Relaxed structures from a DFT study of Hf(NEtMe)4 adsorbed on amorphous HfO2 with 6.7 OH per nm²

They can include metastable forms and reference structures, such as a clean host or a free molecule. Learned potentials proposed many of the starting structures, and made any amorphous part.

A slab (C12H60Hf57N4O126), relaxed in r2SCAN+rVV10 with the first 98 atoms held:
259
Lattice="15.2472 0 0 -0.319 15.6743 0 0 0 37" pbc="T T F"
H 7.604 2.005 5
H -0.179 9.842 5
O 8.225 2.324 5.655
O 0.442 10.161 5.655
H 1.45 0.731 6.021
H 4.524 0.803 6.006
H 8.914 8.568 6.021
H 11.988 8.641 6.006
O 8.821 7.727 6.479
O 1.038 15.564 6.479
O 3.826 1.022 6.627
O 11.291 8.86 6.627
H 10.919 1.131 6.691
H 3.136 8.968 6.691
O 7.547 5.319 6.869
O -0.236 13.156 6.869
O 5.129 7.232 7.066
O 12.593 15.069 7.066
Hf 7.816 3.453 7.209
H 10.625 4.383 7.22
Hf 0.033 11.29 7.209
H 2.842 12.22 7.22
O 5.897 3.012 7.3
O 10.089 3.586 7.311
O 13.361 10.85 7.3
O 2.306 11.423 7.311
O 10.721 0.922 7.61
Hf 7.031 7.106 7.559
O 2.938 8.759 7.61
Hf 14.495 14.944 7.559
O 2.511 3.734 7.75
O 9.975 11.571 7.75
O 11.856 6.194 7.916
Hf 10.344 7.409 7.914
O 4.073 14.031 7.916
Hf 2.561 15.247 7.914
Hf 4.123 2.649 7.981
H 1.353 7.215 7.958
Hf 11.587 10.486 7.981
H 8.817 15.052 7.958
O 14.827 1.235 8.287
O 7.044 9.072 8.287
O 0.89 6.638 8.578
O 8.354 14.475 8.578
O 14.596 4.25 8.751
Hf 4.214 7.455 8.782
O 6.813 12.088 8.751
Hf 11.678 15.292 8.782
O 8.764 6.704 8.932
O 0.981 14.541 8.932
Hf 10.463 2.474 9.042
Hf 2.68 10.312 9.042
O 3.262 1.059 9.13
O 8.433 2.797 9.117
Hf 1.417 4.688 9.109
O 10.726 8.896 9.13
O 0.65 10.634 9.117
Hf 8.881 12.526 9.109
Hf 13.088 5.505 9.356
O 3.423 5.713 9.389
O 6.07 6.754 9.431
Hf 5.305 13.342 9.356
O 10.887 13.55 9.389
O 13.534 14.591 9.431
O 11.571 4.074 9.567
O 3.788 11.911 9.567
O 12.37 1.489 9.836
Hf 14.381 2.308 9.78
O 4.587 9.326 9.836
Hf 6.598 10.145 9.78
O 4.514 3.097 9.872
O 11.978 10.934 9.872
O 10.217 0.44 9.973
O 13.995 7.212 9.951
O 2.434 8.277 9.973
O 6.212 15.049 9.951
O 1.076 2.909 10.215
O 8.54 10.746 10.215
O 6.831 4.718 10.661
Hf 7.788 6.702 10.7
Hf 0.68 7.495 10.69
O 14.295 12.555 10.661
Hf 0.005 14.54 10.7
Hf 8.144 15.332 10.69
Hf 4.758 4.939 10.828
Hf 12.222 12.776 10.828
Hf 2.804 2.056 10.92
Hf 10.268 9.893 10.92
O 0.854 5.526 10.956
O 8.318 13.363 10.956
O 11.955 6.266 11.061
O 4.172 14.104 11.061
O 10.081 2.694 11.168
Hf 8.046 3.218 11.179
O 13.575 4.257 11.203
O 2.298 10.531 11.168
Hf 0.263 11.055 11.179
O 5.792 12.095 11.203
O 1.736 0.348 11.335
O 14.594 0.887 11.263
O 7.278 1.349 11.329
O 9.202 8.184 11.338
O 6.814 8.722 11.266
O 14.742 9.183 11.33
O 1.409 13.025 11.547
O 3.049 4.083 11.596
Hf 11.311 4.389 11.634
O 9.191 5.188 11.555
O 10.512 11.913 11.595
Hf 3.517 12.235 11.643
Hf 11.375 0.887 11.744
Hf 3.592 8.728 11.743
O 4.589 6.86 11.795
Hf 13.144 7.804 11.766
O 12.052 14.699 11.794
Hf 5.358 15.634 11.773
O 4.223 1.255 12.144
O 11.679 9.078 12.161
O 9.633 0.078 12.465
O 12.136 2.621 12.491
O 1.848 7.913 12.468
O 4.353 10.463 12.485
Hf 14.956 4.731 12.61
O 14.542 6.729 12.608
Hf 7.17 12.57 12.604
O 6.781 14.577 12.599
O 7.347 6.654 12.733
O 14.812 14.494 12.728
O 5.158 4.557 12.919
O 12.618 12.394 12.915
Hf 0.569 0.929 12.987
Hf 8.045 8.763 12.994
O 2.183 2.278 13.224
O 7.885 3.56 13.246
O 9.654 10.108 13.243
O 0.105 11.407 13.244
O 14.929 2.765 13.26
O 7.159 10.604 13.252
O 10.695 4.79 13.535
O 2.922 12.647 13.535
Hf 3.083 4.216 13.58
Hf 10.551 12.044 13.58
O 11.809 0.538 13.84
O 1.389 5.273 13.802
Hf 8.739 5.501 13.761
Hf 5.475 6.682 13.753
O 4.038 8.375 13.83
O 8.863 13.12 13.788
Hf 0.974 13.346 13.758
Hf 12.944 14.517 13.756
H 15.006 7.155 13.922
H 7.238 15.041 13.888
O 5.932 1.376 14.007
O 13.408 9.227 14.014
Hf 3.659 1.025 14.136
Hf 13.132 2.311 14.143
O 13.412 4.493 14.091
O 9.449 7.577 14.071
Hf 5.359 10.153 14.129
O 5.654 12.34 14.11
O 1.66 15.422 14.058
Hf 11.143 8.86 14.166
O 4.467 14.917 14.241
O 12.246 7.08 14.305
O 14.249 0.579 14.393
Hf 6.187 3.399 14.37
Hf 2.199 7.291 14.377
O 6.472 8.416 14.396
Hf 13.659 11.261 14.375
Hf 9.668 15.11 14.367
O 3.738 5.943 14.621
O 11.207 13.77 14.619
O 4.114 3.028 14.815
O 0.132 7.408 14.841
O 11.579 10.864 14.826
O 7.593 15.273 14.825
O 6.816 5.346 14.868
O 14.278 13.206 14.86
Hf 11.881 5.274 15.086
Hf 4.123 13.127 15.131
O 12.008 3.11 15.723
O 9.774 5.309 15.715
O 4.247 10.932 15.709
O 1.997 13.16 15.704
Hf 6.199 0.226 15.761
Hf 13.737 8.156 15.805
H 7.326 13.093 15.933
O 10.143 0.588 16.005
H 11.291 2.528 16.033
O 2.33 8.511 15.958
H 3.526 10.348 16.013
O 4.173 0.845 16.195
O 6.704 2.356 16.165
O 14.141 10.283 16.166
H 8.297 11.63 16.173
O 11.673 8.698 16.252
H 9.397 5.803 16.448
H 1.561 8.578 16.544
H 1.612 13.597 16.468
H 9.385 0.556 16.6
H 4.114 1.701 16.634
O 13.016 6.231 16.612
H 11.612 9.582 16.633
O 5.16 14.05 16.641
C 7.921 12.545 16.653
H 8.784 13.155 16.937
H 7.111 2.718 16.954
H 14.618 10.462 16.981
H 13.314 5.941 17.475
O 14.858 8.25 17.489
O 6.944 15.64 17.549
H 6.308 11.719 17.559
H 3.405 12.207 17.673
N 7.133 12.243 17.854
H -0.102 7.497 18.007
H 7.598 0.644 18.14
H 8.294 10.504 18.112
H 2.767 0.552 18.406
H 2.788 14.497 18.479
C 7.927 11.346 18.718
C 3.406 11.926 18.726
Hf 5.636 14.166 18.725
H 6.349 2.288 18.786
H 3.562 10.835 18.764
H 8.809 11.909 19.034
H 8.733 14.315 19.023
C 2.929 15.442 19.009
H 2.385 12.115 19.096
N 4.657 0.048 19.219
H 4.046 2.029 19.489
N 4.416 12.65 19.459
H 6.247 10.327 19.618
C 6.153 1.972 19.814
C 4.783 1.319 19.902
C 7.171 10.826 19.918
C 8.476 14.612 20.044
H 2.371 15.365 19.957
H 9.08 0.006 20.133
H 6.944 1.292 20.132
N 7.044 14.461 20.22
H 6.191 2.861 20.445
H 7.789 10.103 20.455
H 6.914 11.636 20.595
H 10.393 13.901 20.752
C 4.345 12.324 20.877
H 4.506 1.215 20.969
H 4.271 11.231 21.003
C 9.34 13.828 21.032
H 9.058 12.773 21.05
H 2.224 12.748 21.192
H 5.28 12.617 21.361
C 3.194 12.993 21.628
H 3.308 14.078 21.604
C 6.623 14.802 21.567
H 5.538 14.924 21.608
H 7.392 0.076 21.906
H 9.24 14.216 22.047
H 6.895 14.039 22.309
H 3.18 12.671 22.672

A slab (C12H60Hf57N4O126), relaxed in r2SCAN+rVV10 with the first 98 atoms held:
259
Lattice="15.2472 0 0 -0.319 15.6743 0 0 0 37" pbc="T T F"
H 7.604 2.005 5
H -0.179 9.842 5
O 8.225 2.324 5.655
O 0.442 10.161 5.655
H 1.45 0.731 6.021
H 4.524 0.803 6.006
H 8.914 8.568 6.021
H 11.988 8.641 6.006
O 8.821 7.727 6.479
O 1.038 15.564 6.479
O 3.826 1.022 6.627
O 11.291 8.86 6.627
H 10.919 1.131 6.691
H 3.136 8.968 6.691
O 7.547 5.319 6.869
O -0.236 13.156 6.869
O 5.129 7.232 7.066
O 12.593 15.069 7.066
Hf 7.816 3.453 7.209
H 10.625 4.383 7.22
Hf 0.033 11.29 7.209
H 2.842 12.22 7.22
O 5.897 3.012 7.3
O 10.089 3.586 7.311
O 13.361 10.85 7.3
O 2.306 11.423 7.311
O 10.721 0.922 7.61
Hf 7.031 7.106 7.559
O 2.938 8.759 7.61
Hf 14.495 14.944 7.559
O 2.511 3.734 7.75
O 9.975 11.571 7.75
O 11.856 6.194 7.916
Hf 10.344 7.409 7.914
O 4.073 14.031 7.916
Hf 2.561 15.247 7.914
Hf 4.123 2.649 7.981
H 1.353 7.215 7.958
Hf 11.587 10.486 7.981
H 8.817 15.052 7.958
O 14.827 1.235 8.287
O 7.044 9.072 8.287
O 0.89 6.638 8.578
O 8.354 14.475 8.578
O 14.596 4.25 8.751
Hf 4.214 7.455 8.782
O 6.813 12.088 8.751
Hf 11.678 15.292 8.782
O 8.764 6.704 8.932
O 0.981 14.541 8.932
Hf 10.463 2.474 9.042
Hf 2.68 10.312 9.042
O 3.262 1.059 9.13
O 8.433 2.797 9.117
Hf 1.417 4.688 9.109
O 10.726 8.896 9.13
O 0.65 10.634 9.117
Hf 8.881 12.526 9.109
Hf 13.088 5.505 9.356
O 3.423 5.713 9.389
O 6.07 6.754 9.431
Hf 5.305 13.342 9.356
O 10.887 13.55 9.389
O 13.534 14.591 9.431
O 11.571 4.074 9.567
O 3.788 11.911 9.567
O 12.37 1.489 9.836
Hf 14.381 2.308 9.78
O 4.587 9.326 9.836
Hf 6.598 10.145 9.78
O 4.514 3.097 9.872
O 11.978 10.934 9.872
O 10.217 0.44 9.973
O 13.995 7.212 9.951
O 2.434 8.277 9.973
O 6.212 15.049 9.951
O 1.076 2.909 10.215
O 8.54 10.746 10.215
O 6.831 4.718 10.661
Hf 7.788 6.702 10.7
Hf 0.68 7.495 10.69
O 14.295 12.555 10.661
Hf 0.005 14.54 10.7
Hf 8.144 15.332 10.69
Hf 4.758 4.939 10.828
Hf 12.222 12.776 10.828
Hf 2.804 2.056 10.92
Hf 10.268 9.893 10.92
O 0.854 5.526 10.956
O 8.318 13.363 10.956
O 11.955 6.266 11.061
O 4.172 14.104 11.061
O 10.081 2.694 11.168
Hf 8.046 3.218 11.179
O 13.575 4.257 11.203
O 2.298 10.531 11.168
Hf 0.263 11.055 11.179
O 5.792 12.095 11.203
O 1.724 0.353 11.339
O 14.587 0.909 11.278
O 7.278 1.345 11.331
O 9.191 8.191 11.332
O 6.801 8.737 11.273
O 14.737 9.196 11.319
O 3.048 4.08 11.593
O 9.182 5.195 11.56
O 10.508 11.916 11.588
Hf 3.515 12.231 11.633
O 1.408 13.034 11.551
Hf 11.348 4.383 11.665
Hf 3.597 8.729 11.742
Hf 11.36 0.889 11.759
O 4.585 6.863 11.792
Hf 13.147 7.803 11.772
O 12.049 14.706 11.818
Hf 5.356 15.647 11.751
O 4.205 1.23 12.16
O 11.671 9.073 12.162
O 9.619 0.036 12.456
O 12.126 2.596 12.508
O 1.857 7.924 12.468
O 4.348 10.471 12.494
Hf 14.949 4.738 12.607
O 14.589 6.764 12.581
Hf 7.159 12.567 12.599
O 6.747 14.569 12.603
O 7.337 6.664 12.728
O 14.799 14.5 12.728
O 5.147 4.561 12.918
O 12.617 12.373 12.908
Hf 0.551 0.952 12.999
Hf 8.037 8.77 12.991
O 2.186 2.277 13.222
O 7.866 3.559 13.248
O 9.649 10.108 13.237
O 0.114 11.408 13.244
O 14.95 2.795 13.348
O 7.152 10.613 13.265
O 2.915 12.654 13.53
Hf 3.07 4.219 13.579
O 10.65 4.732 13.551
Hf 10.566 12.007 13.572
O 1.39 5.284 13.809
Hf 8.742 5.508 13.756
Hf 5.473 6.692 13.752
O 4.043 8.383 13.833
O 8.877 13.118 13.78
Hf 0.95 13.353 13.755
Hf 12.936 14.526 13.758
H 7.23 15.115 13.841
O 11.724 0.522 13.908
O 13.335 4.585 13.882
H 15.022 7.173 13.9
O 5.92 1.396 14.01
O 13.421 9.215 13.991
O 9.436 7.58 14.061
Hf 5.35 10.15 14.142
O 5.634 12.338 14.102
O 1.644 15.431 14.075
Hf 3.657 1.029 14.161
Hf 13.111 2.369 14.198
Hf 11.144 8.82 14.172
O 12.244 7.08 14.335
O 4.454 14.923 14.332
Hf 9.656 15.022 14.342
O 14.212 0.584 14.382
Hf 6.173 3.435 14.371
Hf 2.198 7.295 14.374
O 6.472 8.423 14.402
Hf 13.662 11.231 14.367
O 3.739 5.947 14.619
O 11.22 13.73 14.63
O 4.092 3.031 14.825
O 0.138 7.412 14.831
O 11.591 10.842 14.823
O 7.61 15.355 14.765
O 6.803 5.365 14.865
O 14.281 13.199 14.852
Hf 11.883 5.17 15.116
Hf 4.09 13.1 15.095
O 9.768 5.387 15.715
O 4.209 10.94 15.713
O 1.983 13.148 15.71
Hf 6.24 0.306 15.773
O 12.219 3.23 15.753
Hf 13.721 8.121 15.783
O 2.328 8.523 15.954
H 3.486 10.346 15.996
O 6.639 2.422 16.177
O 14.14 10.268 16.157
O 9.969 0.034 16.337
O 4.2 0.873 16.256
O 11.672 8.698 16.261
H 9.436 6.004 16.374
H 1.554 8.574 16.535
H 9.702 13.035 16.514
H 1.595 13.605 16.461
H 13.448 14.668 16.457
H 9.022 0.243 16.559
H 4.146 1.767 16.612
O 13.045 6.194 16.59
H 11.623 9.585 16.637
H 7.939 13.092 16.638
O 5.238 14.063 16.608
H 12.857 0.457 16.877
H 9.233 2.375 16.864
H 7.059 2.647 17.01
H 14.63 10.413 16.97
H 11.482 2.268 17.165
C 8.864 12.902 17.204
C 13.066 15.262 17.294
O 7.485 0.296 17.412
H 13.464 5.807 17.359
O 14.836 8.233 17.482
H 8.862 11.838 17.483
H 5.586 13.765 17.452
H 13.237 12.737 17.593
H 9.788 3.813 17.714
C 9.656 2.731 17.8
H 7.446 15.146 17.844
H 13.941 15.654 17.835
N 10.955 2.066 18.032
H 15.076 7.493 18.04
N 12.197 14.459 18.14
H 13.656 2.478 18.318
Hf 10.393 15.319 18.312
N 9.031 13.743 18.39
C 12.836 13.208 18.503
H 8.969 2.515 18.619
H 11.085 11.947 18.55
H 6.588 12.393 18.625
H 11.652 3.856 18.89
C 11.673 2.779 19.109
H 13.709 13.419 19.145
C 13.107 2.316 19.248
C 11.907 12.24 19.206
H 6.424 13.996 19.403
H 13.159 1.255 19.501
H 12.453 11.341 19.501
C 6.891 13.008 19.479
C 8.413 13.131 19.557
H 8.83 12.121 19.707
H 8.525 0.779 19.913
H 11.124 2.623 20.04
H 13.607 2.874 20.041
H 11.472 12.686 20.104
N 10.466 0.071 20.3
H 6.494 12.526 20.375
H 8.683 13.716 20.436
C 9.221 0.659 20.752
H 12.057 15.233 20.92
H 9.368 1.651 21.211
C 11.123 15.588 21.366
H 8.7 0.039 21.495
H 11.665 0.897 21.819
H 10.501 13.632 22.073
C 10.716 14.623 22.478
H 9.833 14.967 23.018
H 11.526 14.525 23.204

The free adsorbate (C12H32HfN4), relaxed in r2SCAN+rVV10:
49
C12H32HfN4
Hf -0.065 0.03 -0.256
C 3.745 -1.254 0.907
C 2.739 -0.139 1.186
N 1.941 0.243 0.036
C 2.7 0.922 -0.998
H 4.486 -0.952 0.165
H 4.283 -1.523 1.819
H 3.233 -2.143 0.532
H 3.277 0.741 1.575
H 2.06 -0.462 1.982
H 2.03 1.28 -1.789
H 3.233 1.801 -0.601
H 3.444 0.275 -1.479
C -1.574 0.369 3.668
C -2.002 -0.031 2.259
N -0.947 -0.625 1.462
C -0.532 -1.937 1.921
H -0.738 1.07 3.627
H -1.26 -0.497 4.255
H -2.4 0.846 4.2
H -2.855 -0.728 2.328
H -2.37 0.855 1.732
H -0.023 -1.913 2.895
H 0.173 -2.385 1.209
H -1.385 -2.628 2.009
C 0.224 3.974 -0.254
C -0.694 2.839 0.192
N -0.906 1.797 -0.802
C -1.641 2.228 -1.968
H -0.195 4.513 -1.105
H 1.199 3.58 -0.545
H 0.368 4.693 0.555
H -0.26 2.377 1.093
H -1.664 3.254 0.513
H -1.094 2.961 -2.575
H -2.602 2.688 -1.689
H -1.854 1.371 -2.61
C -2.085 -3.12 -1.58
C -1.749 -1.681 -1.96
N -0.358 -1.305 -1.759
C 0.568 -1.972 -2.647
H -3.15 -3.318 -1.72
H -1.835 -3.302 -0.533
H -1.533 -3.834 -2.193
H -2.382 -1.007 -1.362
H -2.035 -1.503 -3.01
H 0.286 -1.828 -3.701
H 0.628 -3.055 -2.471
H 1.572 -1.567 -2.51
